Relaxed crystal structures

ErFeRu (Imma), relaxed in r2SCAN+rVV10:
{"group": "Imma", "cell": {"a": 5.121, "b": 5.342, "c": 7.28}, "sites": [["Er", "4e", 0, 0.25, 0.626], ["Fe", "4c", 0.25, 0.25, 0.25], ["Ru", "4a", 0, 0, 0]]}

Sc2Fe3Ru (P63/mmc), relaxed in r2SCAN+rVV10:
{"group": "P6_3/mmc", "cell": {"a": 4.98, "c": 8.366}, "sites": [["Sc", "4f", "1/3", "2/3", 0.0632], ["Fe", "6h", 0.8303, 0.6606, 0.25], ["Ru", "2a", 0, 0, 0]]}

Tb2FeRuSi2 (P-4m2), relaxed in r2SCAN+rVV10:
{"group": "P-4m2", "cell": {"a": 3.995, "c": 6.883}, "sites": [["Tb", "2g", 0, 0.5, 0.3296], ["Fe", "1a", 0, 0, 0], ["Ru", "1b", 0.5, 0.5, 0], ["Si", "2g", 0, 0.5, 0.7979]]}

Ca2FeRuSi2 (P-4m2), relaxed in r2SCAN+rVV10:
{"group": "P-4m2", "cell": {"a": 4.12, "c": 6.759}, "sites": [["Ca", "2g", 0, 0.5, 0.3273], ["Fe", "1a", 0, 0, 0], ["Ru", "1b", 0.5, 0.5, 0], ["Si", "2g", 0, 0.5, 0.8185]]}

Ce2FeRu3 (R-3m), relaxed in r2SCAN+rVV10:
{"group": "R-3m", "cell": {"a": 5.594, "c": 11.464}, "sites": [["Ce", "6c", 0, 0, 0.3663], ["Fe", "3a", 0, 0, 0], ["Ru", "9d", 0.5, 0, 0.5]]}

NdFeRu (Imma), relaxed in r2SCAN+rVV10:
{"group": "Imma", "cell": {"a": 5.223, "b": 5.537, "c": 7.423}, "sites": [["Nd", "4e", 0, 0.25, 0.6274], ["Fe", "4c", 0.25, 0.25, 0.25], ["Ru", "4a", 0, 0, 0]]}

TbFeSi (P4/nmm), relaxed in r2SCAN+rVV10:
{"group": "P4/nmm", "origin": 1, "cell": {"a": 4.059, "c": 6.568}, "sites": [["Tb", "2c", 0, 0.5, 0.3241], ["Fe", "2a", 0, 0, 0], ["Si", "2c", 0, 0.5, 0.8035]]}
